Relaxed structures: Fm-3m Al(100) on Pm-3m ScRh3(111)

10 cells of Al(100) on 3 of ScRh3(111), with [01-1] along [10-1]; the film is strained by +1.7% and −2.2% in the plane and +0.5% along its normal. The learned potential PET-MAD placed the film on the substrate, for up to three pairs of terminations. DFT then relaxed up to 6 Å on each side of the interface, with the rest of the substrate held and the rest of the film rigid, and the same atoms of each slab alone.

The interface (Al60Rh54Sc18), relaxed in r2SCAN+rVV10:
132
Lattice="5.5025 0 0 -2.7513 14.2959 0 0 0 38.4" pbc="T T F"
Rh 0.002 1.598 7.541
Sc 2.754 1.59 7.455
Rh 1.371 3.97 7.538
Rh 4.133 3.972 7.538
Sc 0.002 6.356 7.455
Rh 2.753 6.364 7.541
Rh -1.38 8.735 7.538
Rh 1.382 8.737 7.538
Rh 0.002 11.129 7.541
Sc 2.754 11.121 7.455
Rh -1.369 13.502 7.538
Rh 1.371 13.5 7.538
Rh 1.388 0.804 9.696
Rh 4.114 0.802 9.698
Sc -0.002 3.181 9.732
Rh 2.75 3.162 9.697
Rh 1.363 5.568 9.698
Rh 4.139 5.569 9.696
Rh -0.001 7.928 9.697
Sc 2.749 7.946 9.732
Rh -1.389 10.333 9.698
Rh 1.388 10.335 9.696
Sc -0.003 12.711 9.732
Rh 2.75 12.693 9.697
Sc 0 0 11.94
Rh 2.751 0 11.94
Rh 1.376 2.383 11.94
Rh 4.127 2.383 11.94
Rh 0 4.765 11.94
Sc 2.751 4.765 11.94
Rh -1.376 7.148 11.94
Rh 1.376 7.148 11.94
Sc 0 9.531 11.94
Rh 2.751 9.531 11.94
Rh -1.376 11.913 11.94
Rh 1.376 11.913 11.94
Sc 2.749 11.116 14.139
Rh -0.002 1.61 14.214
Sc 2.749 1.599 14.177
Rh 1.359 3.965 14.216
Rh 4.14 3.962 14.213
Sc -0.003 6.351 14.163
Rh 2.749 6.364 14.206
Rh -1.393 8.716 14.194
Rh 1.39 8.714 14.194
Rh -0.003 11.116 14.18
Rh -1.365 13.51 14.162
Rh 1.363 13.512 14.164
Rh 2.748 12.712 16.319
Rh 1.387 0.822 16.426
Rh 4.105 0.822 16.431
Rh 2.748 3.157 16.433
Rh 1.344 5.582 16.412
Rh 4.147 5.582 16.409
Rh -0.005 7.937 16.42
Rh -1.399 10.33 16.371
Rh 1.386 10.329 16.366
Sc -0.002 12.76 16.403
Sc 2.748 7.95 16.536
Sc -0.003 3.193 16.561
Sc 2.751 4.802 18.433
Sc 2.752 14.221 18.45
Sc -0.001 9.609 18.471
Rh -1.407 11.89 18.577
Rh 1.407 11.886 18.575
Rh 1.402 2.327 18.831
Rh 4.101 2.33 18.831
Rh -1.353 7.191 18.791
Rh 1.345 7.194 18.787
Rh 0.001 4.846 18.873
Rh 2.753 9.549 18.92
Rh 0.002 14.262 18.902
Al 0.001 12.319 20.497
Al 0.001 3.177 20.64
Al 2.752 11.421 20.551
Al 2.753 3.101 20.748
Al 1.366 5.824 20.84
Al 4.15 5.819 20.842
Al -1.406 8.66 20.843
Al 1.413 8.66 20.841
Al 1.398 0.629 20.898
Al 4.11 0.628 20.899
Al 0.008 10.337 22.709
Al 2.759 13.146 22.762
Al 0.008 7.394 22.906
Al 2.758 7.373 22.91
Al 2.758 10.229 22.944
Al 0.007 1.762 23.008
Al 0.009 4.578 22.986
Al 2.76 4.583 22.956
Al 0.009 13.213 22.967
Al 2.758 1.749 23.053
Al 1.366 0.265 24.924
Al 4.153 0.271 24.925
Al 1.383 6.019 24.94
Al 4.137 6.017 24.937
Al -1.352 8.869 24.887
Al 1.37 8.863 24.888
Al -1.367 11.713 24.878
Al 1.385 11.715 24.875
Al 1.383 3.166 24.973
Al 4.137 3.165 24.974
Al 0.009 1.72 26.946
Al 2.76 1.72 26.946
Al 0.009 4.579 26.946
Al 2.76 4.579 26.946
Al 0.009 7.439 26.946
Al 2.76 7.439 26.946
Al 0.009 10.298 26.946
Al 2.76 10.298 26.946
Al 0.009 13.157 26.946
Al 2.76 13.157 26.946
Al 1.381 0.291 28.964
Al 4.132 0.291 28.964
Al 1.381 3.15 28.964
Al 4.132 3.15 28.964
Al 1.381 6.01 28.964
Al 4.132 6.01 28.964
Al -1.37 8.869 28.964
Al 1.381 8.869 28.964
Al -1.37 11.728 28.964
Al 1.381 11.728 28.964
Al 0.006 1.718 30.998
Al 2.757 1.718 30.998
Al 0.006 4.577 30.998
Al 2.757 4.577 30.998
Al 0.006 7.436 30.998
Al 2.757 7.436 30.998
Al 0.006 10.296 30.998
Al 2.757 10.296 30.998
Al 0.006 13.155 30.998
Al 2.757 13.155 30.998

The strained slab of Fm-3m Al(100) alone (Al60), relaxed in r2SCAN+rVV10:
60
Lattice="5.5025 0 0 -2.7513 14.2959 0 0 0 24" pbc="T T F"
Al 1.389 0.29 6.899
Al 4.14 0.289 6.898
Al 1.389 3.15 6.899
Al 4.14 3.149 6.899
Al 1.389 6.009 6.899
Al 4.14 6.008 6.899
Al -1.363 8.867 6.899
Al 1.389 8.867 6.899
Al -1.362 11.727 6.899
Al 1.389 11.726 6.899
Al 0.013 1.719 8.933
Al 2.764 1.719 8.933
Al 0.013 4.579 8.933
Al 2.764 4.579 8.933
Al 0.013 7.438 8.933
Al 2.765 7.438 8.933
Al 0.013 10.297 8.933
Al 2.764 10.297 8.933
Al 0.013 13.156 8.933
Al 2.765 13.156 8.933
Al 1.389 0.29 10.963
Al 4.141 0.29 10.963
Al 1.389 3.149 10.963
Al 4.141 3.149 10.963
Al 1.389 6.008 10.963
Al 4.14 6.008 10.963
Al -1.362 8.867 10.963
Al 1.389 8.867 10.963
Al -1.362 11.727 10.963
Al 1.389 11.727 10.963
Al 0.014 1.72 13.01
Al 2.766 1.72 13.01
Al 0.015 4.579 13.01
Al 2.766 4.579 13.01
Al 0.015 7.438 13.01
Al 2.766 7.438 13.01
Al 0.015 10.297 13.01
Al 2.766 10.297 13.01
Al 0.015 13.156 13.01
Al 2.766 13.156 13.01
Al 1.387 0.291 15.029
Al 4.138 0.291 15.029
Al 1.387 3.15 15.029
Al 4.138 3.15 15.029
Al 1.387 6.009 15.029
Al 4.138 6.009 15.029
Al -1.364 8.868 15.029
Al 1.387 8.868 15.029
Al -1.364 11.727 15.029
Al 1.387 11.727 15.029
Al 0.011 1.718 17.062
Al 2.763 1.718 17.062
Al 0.011 4.577 17.062
Al 2.763 4.577 17.062
Al 0.011 7.436 17.062
Al 2.763 7.436 17.062
Al 0.011 10.295 17.062
Al 2.763 10.295 17.062
Al 0.011 13.154 17.062
Al 2.763 13.154 17.062
